Triclinic CoSb2F12 from first principles

The starting structure is a guess, made by putting other elements into another crystal's structure, and relaxing or resizing it with learned potentials.

Method
We optimised the atoms and lattice with plane-wave r2SCAN+rVV10 in our DFT code, keeping the symmetry. We then ran the hybrid HSE06 (our DFT code) on the result. For comparison we relaxed it with rVV10 (our DFT code).

Computing times, on virtual CPUs of a shared AMD EPYC server
Method | k-points | One run
r2SCAN+rVV10 (our DFT code) | 5×5×3 | 2.6 min on 2 CPUs
r2SCAN+rVV10 (VASP) | 5×5×3 | not given
rVV10 (our DFT code) | 5×5×3 | 95 s on 1 CPU
r2SCAN (our DFT code) | 5×5×3 | 2.1 min on 1 CPU
HSE06 (our DFT code) | 3×3×2 | 2 min on 2 CPUs
PBEsol+DMFT (w2dynamics) | 8×8×4 | not given
One run is the wall time to compute the 15-atom cell from scratch, at fixed geometry with those k-points, plus any analysis of its bands, orbitals and charges, which differs between methods. DMFT's k-points and times are for primitive cells, which can have fewer atoms, and one run covers its bands and all the iterations of its loop.

Spin-orbit coupling is left out of the properties listed below, though the crystal holds Sb. The spins were started parallel, and another order may lie lower.

Structure
The crystal is triclinic (P-1). Its primitive cell in POSCAR format:
CoSb2F12
1.0
4.9428 0.0154 -0.0303
2.4305 4.772 -0.0218
0.0621 2.5603 8.1173
F Co Sb
12 1 2
Direct
0.0356 0.2584 0.4495
0.9644 0.7416 0.5505
0.999 0.7322 0.8706
0.001 0.2678 0.1294
0.0683 0.2619 0.7997
0.9317 0.7381 0.2003
0.4613 0.7448 0.0607
0.5387 0.2552 0.9393
0.4535 0.7443 0.7137
0.5465 0.2557 0.2863
0.46 0.7465 0.3699
0.54 0.2535 0.6301
0 0 0
0.2622 0.5106 0.7326
0.7378 0.4894 0.2674

Properties
Property | Method and value
Band gap (eV) | r2SCAN+rVV10 gives 1.98, HSE06 gives 4.47, rVV10 gives 0.91
Formation energy (eV/atom) | r2SCAN+rVV10 gives −2.460, rVV10 gives −2.213
Spin moment per atom (μB) | r2SCAN+rVV10 gives 0.20, HSE06 gives 0.20, rVV10 gives 0.20
Volume per atom (Å³) | r2SCAN+rVV10 gives 12.75, rVV10 gives 13.44
Bulk modulus (GPa) | rVV10 gives 25

In r2SCAN+rVV10 the valence edge is mainly Co d; the conduction edge is mainly Co d. Dynamical mean-field theory (PBEsol+DMFT in w2dynamics; U = 8.1 eV and J = 0.88 eV on Co d; a static U of 12 eV on F p and 2 eV on Sb p) describes the paramagnet at 600 K. Such results depend on U and J, and a gap is typically 0.6 eV off. The paramagnet is an insulator, whose states are 97% Co d just below the gap and 0% just above. It has a gap of about 3.7 eV and unscreened d moments of up to 2.9 μB.

Stability
At 0 K, rVV10 finds no imaginary vibration at the zone centre.